Relaxed structures from a DFT study of AlH2(Me-amd) adsorbed on Al/Ni-terminated NiAl(110)

They can include metastable forms and reference structures, such as a clean host or a free molecule. Learned potentials proposed many of the starting structures, and made any amorphous part.

A slab (Al33C4H11N2Ni32), relaxed in rev-vdW-DF2 with the first 32 atoms held:
82
Lattice="9.9787 0 0 -3.3262 9.408 0 0 0 25" pbc="T T F"
Ni 0 0 6
Al 2.495 0 6
Ni 4.989 0 6
Al 7.484 0 6
Al -0.832 2.352 6
Ni 1.663 2.352 6
Al 4.158 2.352 6
Ni 6.652 2.352 6
Ni -1.663 4.704 6
Al 0.832 4.704 6
Ni 3.326 4.704 6
Al 5.821 4.704 6
Al -2.495 7.056 6
Ni 0 7.056 6
Al 2.495 7.056 6
Ni 4.989 7.056 6
Al 0.832 1.176 8.037
Ni 3.326 1.176 8.037
Al 5.821 1.176 8.037
Ni 8.316 1.176 8.037
Ni 0 3.528 8.037
Al 2.495 3.528 8.037
Ni 4.989 3.528 8.037
Al 7.484 3.528 8.037
Al -0.832 5.88 8.037
Ni 1.663 5.88 8.037
Al 4.158 5.88 8.037
Ni 6.653 5.88 8.037
Ni -1.663 8.232 8.037
Al 0.832 8.232 8.037
Ni 3.326 8.232 8.037
Al 5.821 8.232 8.037
Al 2.495 0 10.042
Ni 4.994 0.004 10.031
Al 7.484 0 10.043
Ni 6.65 2.346 10.031
Al 5.821 4.704 10.042
Ni 4.991 7.062 10.03
Ni 6.647 9.404 10.03
Al -0.826 2.36 10.087
Ni 1.638 2.361 10.059
Al 4.155 2.354 10.05
Ni -1.647 4.683 10.058
Al 0.831 4.704 10.103
Ni 3.309 4.725 10.059
Ni 0.025 7.048 10.058
Al 2.489 7.048 10.086
Al -2.493 7.055 10.05
Ni 8.29 1.141 11.969
Ni 3.326 1.16 11.98
Ni 5.005 3.533 11.979
Ni 6.637 5.875 11.979
Ni -1.663 8.248 11.979
Ni 3.351 8.268 11.969
Al 0.838 1.147 12.139
Al 2.557 3.484 12.076
Al 7.455 3.524 12.138
Al -0.894 5.924 12.073
Al 4.187 5.884 12.138
Al 0.825 8.261 12.138
Al 5.814 1.181 12.176
Ni -0.013 3.508 12.191
Ni 1.678 5.899 12.189
Al 5.827 8.227 12.176
H -0.226 3.198 13.687
H 1.902 6.205 13.684
Al 0.824 4.711 14.073
H 3.38 2.91 15.313
H -1.749 6.543 15.281
N -0.082 5.359 15.645
N 1.711 4.09 15.67
C -1.187 6.148 16.138
C 2.82 3.31 16.169
C 0.811 4.733 16.422
H -0.848 7.008 16.743
H 2.487 2.451 16.779
H 3.521 3.915 16.771
H -1.885 5.55 16.751
C 0.782 4.767 17.916
H -0.179 4.374 18.283
H 0.86 5.806 18.27
H 1.597 4.181 18.353

A slab (Al33C4H11N2Ni32), relaxed in rev-vdW-DF2 with the first 32 atoms held:
82
Lattice="9.9787 0 0 -3.3262 9.408 0 0 0 25" pbc="T T F"
Ni 0 0 6
Al 2.495 0 6
Ni 4.989 0 6
Al 7.484 0 6
Al -0.832 2.352 6
Ni 1.663 2.352 6
Al 4.158 2.352 6
Ni 6.652 2.352 6
Ni -1.663 4.704 6
Al 0.832 4.704 6
Ni 3.326 4.704 6
Al 5.821 4.704 6
Al -2.495 7.056 6
Ni 0 7.056 6
Al 2.495 7.056 6
Ni 4.989 7.056 6
Al 0.832 1.176 8.037
Ni 3.326 1.176 8.037
Al 5.821 1.176 8.037
Ni 8.316 1.176 8.037
Ni 0 3.528 8.037
Al 2.495 3.528 8.037
Ni 4.989 3.528 8.037
Al 7.484 3.528 8.037
Al -0.832 5.88 8.037
Ni 1.663 5.88 8.037
Al 4.158 5.88 8.037
Ni 6.653 5.88 8.037
Ni -1.663 8.232 8.037
Al 0.832 8.232 8.037
Ni 3.326 8.232 8.037
Al 5.821 8.232 8.037
Al 2.495 0 10.042
Ni 4.994 0.004 10.031
Al 7.484 0 10.043
Ni 6.651 2.346 10.03
Al 5.821 4.704 10.042
Ni 4.991 7.062 10.03
Ni 6.647 9.404 10.03
Al -0.826 2.36 10.086
Ni 1.638 2.36 10.059
Al 4.156 2.354 10.05
Ni -1.647 4.683 10.058
Al 0.832 4.704 10.103
Ni 3.31 4.725 10.058
Ni 0.025 7.048 10.058
Al 2.489 7.048 10.087
Al -2.492 7.054 10.05
Ni 8.291 1.14 11.969
Ni 3.327 1.16 11.979
Ni 5.005 3.533 11.979
Ni 6.637 5.874 11.979
Ni -1.663 8.248 11.979
Ni 3.352 8.268 11.969
Al 0.838 1.147 12.138
Al 2.558 3.484 12.075
Al 7.455 3.524 12.138
Al -0.894 5.924 12.074
Al 4.187 5.884 12.139
Al 0.826 8.26 12.139
Al 5.815 1.181 12.176
Ni -0.012 3.507 12.189
Ni 1.677 5.899 12.191
Al 5.828 8.227 12.176
H -0.225 3.193 13.684
H 1.897 6.205 13.687
Al 0.827 4.706 14.073
H 3.391 2.904 15.297
H -1.76 6.505 15.297
N 1.717 4.073 15.664
N -0.082 5.335 15.65
C 2.824 3.287 16.158
C -1.198 6.103 16.15
C 0.81 4.7 16.422
H 2.49 2.416 16.749
H -1.893 5.487 16.75
H 3.519 3.883 16.775
H -0.872 6.957 16.771
C 0.77 4.705 17.917
H 1.613 4.155 18.348
H -0.169 4.25 18.268
H 0.787 5.739 18.291

A slab (Al33C4H11N2Ni32), relaxed in rev-vdW-DF2 with the first 32 atoms held:
82
Lattice="9.9787 0 0 -3.3262 9.408 0 0 0 25" pbc="T T F"
Ni 0 0 6
Al 2.495 0 6
Ni 4.989 0 6
Al 7.484 0 6
Al -0.832 2.352 6
Ni 1.663 2.352 6
Al 4.158 2.352 6
Ni 6.652 2.352 6
Ni -1.663 4.704 6
Al 0.832 4.704 6
Ni 3.326 4.704 6
Al 5.821 4.704 6
Al -2.495 7.056 6
Ni 0 7.056 6
Al 2.495 7.056 6
Ni 4.989 7.056 6
Al 0.832 1.176 8.037
Ni 3.326 1.176 8.037
Al 5.821 1.176 8.037
Ni 8.316 1.176 8.037
Ni 0 3.528 8.037
Al 2.495 3.528 8.037
Ni 4.989 3.528 8.037
Al 7.484 3.528 8.037
Al -0.832 5.88 8.037
Ni 1.663 5.88 8.037
Al 4.158 5.88 8.037
Ni 6.653 5.88 8.037
Ni -1.663 8.232 8.037
Al 0.832 8.232 8.037
Ni 3.326 8.232 8.037
Al 5.821 8.232 8.037
Ni 0.001 0.002 10.024
Al 2.488 0.002 10.028
Ni 4.996 0.009 10.018
Al 7.492 0.007 10.04
Ni 6.66 2.345 10.024
Al 4.158 2.355 10.037
Ni -1.655 4.682 10.018
Al 5.814 4.703 10.028
Al 7.469 7.06 10.038
Al -0.829 2.352 10.067
Ni 1.667 2.382 10.057
Al 0.84 4.719 10.061
Ni 0.005 7.05 10.068
Ni 4.96 7.034 10.065
Al 2.482 7.051 10.075
Ni 3.309 4.723 10.194
Ni 3.324 1.155 11.939
Ni 5.035 3.513 11.922
Ni 6.595 5.874 11.941
Ni 3.344 8.274 11.946
Ni 8.303 1.171 11.986
Ni 0.016 3.584 12.025
Ni -1.681 8.262 11.962
Al 0.813 1.195 12.12
Al -0.957 5.903 12.08
Ni 1.554 5.955 12.086
Al 5.816 8.241 12.12
Al 0.814 8.287 12.127
Al 5.816 1.182 12.166
Al 7.491 3.531 12.162
Al 2.563 3.454 12.262
Al 4.107 5.867 12.374
H 1.605 6.302 13.613
Al 0.853 4.678 14.017
N 2.622 3.724 14.419
N 4.107 5.542 14.368
H 4.871 7.466 14.643
H 1.374 2.053 14.681
C 3.631 4.486 14.991
H 3.074 1.722 15.051
C 2.278 2.478 15.141
H 6.018 6.181 15.089
C 4.956 6.477 15.119
H 0.2 4.848 15.47
H 2.048 2.67 16.2
H 4.624 6.584 16.161
H 4.432 2.973 16.268
C 4.188 4.044 16.317
H 5.101 4.585 16.575
H 3.456 4.174 17.13
